Relaxed structures: R-3m CdCl2(0001) on F-43m GaAs(111)A

4 cells of CdCl2(0001) on 4 of GaAs(111)A, with [11-20] along [10-1]; the film is strained by +4.0% and +4.0% in the plane and −4.0% along its normal. The learned potential PET-MAD placed the film on the substrate, for up to three pairs of terminations. DFT then relaxed up to 6 Å on each side of the interface, with the rest of the substrate held and the rest of the film rigid, and the same atoms of each slab alone.

The interface (28 As, 16 Cd, 32 Cl and 28 Ga atoms), relaxed in r2SCAN+rVV10:
104
Lattice="7.9899 0 0 3.9949 6.9194 0 0 0 57.6" pbc="T T F"
Ga 7.99 0.002 7.026
As 4 2.304 7.893
As 7.991 2.205 8.316
As 5.91 5.815 8.307
As 10.081 5.816 8.313
Ga 3.998 0.146 8.975
Ga 2.131 3.383 8.969
Ga 5.864 3.388 8.974
Ga 0.01 0 9.535
As 5.997 3.462 11.502
As 9.984 3.462 11.498
As 7.992 6.913 11.502
As 0.001 0.001 11.837
Ga 1.998 1.153 12.39
Ga 5.992 1.153 12.39
Ga 3.995 4.613 12.39
Ga 7.99 4.613 12.39
As 1.998 1.153 14.837
As 5.992 1.153 14.837
As 3.995 4.613 14.837
As 7.99 4.613 14.837
Ga 3.995 2.307 15.652
Ga 7.99 2.307 15.652
Ga 5.992 5.766 15.652
Ga 9.987 5.766 15.652
As 3.995 2.307 18.099
As 7.99 2.307 18.099
As 5.992 5.766 18.099
As 9.987 5.766 18.099
Ga 0 0 18.914
Ga 3.995 0 18.914
Ga 1.998 3.46 18.914
Ga 5.992 3.46 18.914
As 0 0 21.361
As 3.995 0 21.361
As 1.998 3.46 21.361
As 5.992 3.46 21.361
Ga 1.998 1.153 22.176
Ga 5.992 1.153 22.176
Ga 3.995 4.613 22.176
Ga 7.99 4.613 22.176
As 1.99 1.149 24.616
As 6.003 1.154 24.615
As 4.001 4.622 24.615
As 8 4.619 24.634
Ga 3.995 2.306 25.4
Ga 7.992 2.304 25.479
Ga 5.991 5.769 25.48
Ga 10.007 5.778 25.485
As 3.982 2.299 27.893
As 7.981 2.033 27.957
Ga 6.131 3.539 28.044
Ga 9.834 3.567 28.045
As 5.751 5.894 27.958
As 10.278 5.934 27.963
Ga 8.006 6.733 28.045
Cl 5.971 3.448 31.149
Cl 9.975 3.449 31.15
Cl 7.975 6.915 31.15
Cl 11.969 6.91 31.174
Cd 3.978 2.297 32.517
Cd 7.973 2.28 32.497
Cd 5.963 5.765 32.496
Cd 9.985 5.765 32.498
Cl 7.973 4.603 33.822
Cl 1.989 1.149 33.856
Cl 5.967 1.149 33.856
Cl 3.979 4.594 33.856
Cl 3.977 2.296 36.7
Cl 7.972 2.296 36.7
Cl 5.974 5.755 36.7
Cl 9.969 5.755 36.7
Cd 1.979 1.142 38.061
Cd 5.974 1.142 38.061
Cd 3.977 4.602 38.061
Cd 7.971 4.602 38.061
Cl 5.974 3.449 39.421
Cl 9.968 3.449 39.421
Cl 7.971 6.909 39.421
Cl 11.966 6.909 39.421
Cl 1.979 1.142 42.26
Cl 5.974 1.142 42.26
Cl 3.977 4.602 42.26
Cl 7.972 4.602 42.26
Cd 5.974 3.449 43.62
Cd 9.969 3.449 43.62
Cd 7.971 6.909 43.62
Cd 11.966 6.909 43.62
Cl 3.976 2.296 44.98
Cl 7.971 2.296 44.98
Cl 5.973 5.756 44.98
Cl 9.968 5.756 44.98
Cl 5.971 3.448 47.884
Cl 9.967 3.448 47.884
Cl 7.969 6.908 47.884
Cl 11.964 6.908 47.884
Cd 3.975 2.295 49.24
Cd 7.97 2.295 49.24
Cd 5.972 5.755 49.24
Cd 9.967 5.755 49.24
Cl 1.976 1.143 50.604
Cl 5.97 1.143 50.604
Cl 3.973 4.603 50.604
Cl 7.968 4.603 50.604

The strained slab of R-3m CdCl2(0001) alone (16 Cd and 32 Cl atoms), relaxed in r2SCAN+rVV10:
48
Lattice="7.9899 0 0 3.9949 6.9194 0 0 0 33.6" pbc="T T F"
Cl 5.962 3.443 7.036
Cl 9.957 3.443 7.036
Cl 7.959 6.903 7.036
Cl 11.954 6.903 7.036
Cd 3.966 2.292 8.401
Cd 7.961 2.292 8.401
Cd 5.964 5.751 8.401
Cd 9.959 5.751 8.401
Cl 1.968 1.138 9.756
Cl 5.963 1.138 9.756
Cl 3.965 4.598 9.756
Cl 7.96 4.598 9.756
Cl 3.967 2.29 12.66
Cl 7.962 2.29 12.66
Cl 5.964 5.75 12.66
Cl 9.959 5.75 12.66
Cd 1.969 1.137 14.02
Cd 5.964 1.137 14.02
Cd 3.967 4.596 14.02
Cd 7.962 4.596 14.02
Cl 5.964 3.443 15.38
Cl 9.959 3.443 15.38
Cl 7.961 6.903 15.38
Cl 11.956 6.903 15.38
Cl 1.969 1.137 18.219
Cl 5.964 1.137 18.219
Cl 3.967 4.596 18.219
Cl 7.962 4.596 18.219
Cd 5.964 3.443 19.579
Cd 9.959 3.443 19.579
Cd 7.962 6.903 19.579
Cd 11.957 6.903 19.579
Cl 3.966 2.29 20.939
Cl 7.961 2.29 20.939
Cl 5.964 5.75 20.939
Cl 9.959 5.75 20.939
Cl 5.962 3.442 23.844
Cl 9.957 3.442 23.844
Cl 7.959 6.902 23.844
Cl 11.954 6.902 23.844
Cd 3.965 2.289 25.199
Cd 7.96 2.289 25.199
Cd 5.962 5.749 25.199
Cd 9.957 5.749 25.199
Cl 1.966 1.137 26.564
Cl 5.961 1.137 26.564
Cl 3.963 4.597 26.564
Cl 7.958 4.597 26.564

The interface (28 As, 16 Cd, 32 Cl and 28 Ga atoms), relaxed in r2SCAN+rVV10:
104
Lattice="7.9899 0 0 3.9949 6.9194 0 0 0 57.6" pbc="T T F"
As 4.051 2.331 7.026
As 7.944 2.33 7.028
As 5.997 5.704 7.023
Ga 0.418 0.232 8.125
Ga 3.59 0.231 8.122
Ga 2.004 2.982 8.122
Ga 5.997 3.459 8.103
As 9.989 3.481 10.531
As 8.008 6.909 10.535
As 11.969 6.908 10.534
As 5.994 3.458 10.557
Ga 1.998 1.155 11.359
Ga 5.993 1.17 11.355
Ga 4.011 4.605 11.356
Ga 7.975 4.605 11.355
As 1.998 1.153 13.813
As 5.992 1.153 13.813
As 3.995 4.613 13.813
As 7.99 4.613 13.813
Ga 3.995 2.307 14.628
Ga 7.99 2.307 14.628
Ga 5.992 5.766 14.628
Ga 9.987 5.766 14.628
As 3.995 2.307 17.075
As 7.99 2.307 17.075
As 5.992 5.766 17.075
As 9.987 5.766 17.075
Ga 0 0 17.89
Ga 3.995 0 17.89
Ga 1.998 3.46 17.89
Ga 5.992 3.46 17.89
As 0 0 20.337
As 3.995 0 20.337
As 1.998 3.46 20.337
As 5.992 3.46 20.337
Ga 1.998 1.153 21.152
Ga 5.992 1.153 21.152
Ga 3.995 4.613 21.152
Ga 7.99 4.613 21.152
As 1.998 1.153 23.598
As 5.992 1.153 23.598
As 3.995 4.613 23.598
As 7.99 4.613 23.598
Ga 3.982 2.315 24.347
Ga 8.005 2.316 24.334
Ga 9.988 5.752 24.35
Ga 5.993 5.768 24.643
As 7.951 2.299 26.747
As 4.013 2.318 26.768
As 9.992 5.797 26.773
Ga 9.97 3.463 27.083
As 6.005 5.79 27.338
Ga 4.189 0.13 27.891
Ga 7.82 0.113 27.885
Ga 5.992 3.286 27.88
As 6.01 1.191 29.36
Cl 3.716 2.564 31.057
Cl 8.299 2.565 31.052
Cl 10.001 5.483 31.069
Cl 6.007 5.853 31.118
Cd 6.007 1.234 32.038
Cd 2.011 1.264 32.559
Cd 3.993 4.686 32.571
Cd 8.021 4.686 32.57
Cl 4.115 0.15 33.69
Cl 7.899 0.151 33.691
Cl 6.009 3.425 33.695
Cl 10.002 3.542 33.993
Cl 4.012 2.422 36.663
Cl 8.007 2.422 36.663
Cl 6.01 5.882 36.663
Cl 10.005 5.882 36.663
Cd 2.015 1.269 38.024
Cd 6.01 1.269 38.024
Cd 4.012 4.728 38.024
Cd 8.007 4.728 38.024
Cl 4.012 0.116 39.384
Cl 8.007 0.116 39.384
Cl 6.009 3.575 39.384
Cl 10.004 3.575 39.384
Cl 2.015 1.269 42.222
Cl 6.01 1.269 42.222
Cl 4.012 4.728 42.222
Cl 8.007 4.728 42.222
Cd 4.012 0.115 43.583
Cd 8.007 0.115 43.583
Cd 6.01 3.575 43.583
Cd 10.005 3.575 43.583
Cl 4.012 2.422 44.943
Cl 8.007 2.422 44.943
Cl 6.009 5.882 44.943
Cl 10.004 5.882 44.943
Cl 4.01 0.115 47.847
Cl 8.005 0.115 47.847
Cl 6.007 3.574 47.847
Cl 10.002 3.574 47.847
Cd 4.011 2.421 49.203
Cd 8.005 2.421 49.203
Cd 6.008 5.881 49.203
Cd 10.003 5.881 49.203
Cl 2.011 1.27 50.567
Cl 6.006 1.27 50.567
Cl 4.009 4.729 50.567
Cl 8.004 4.729 50.567
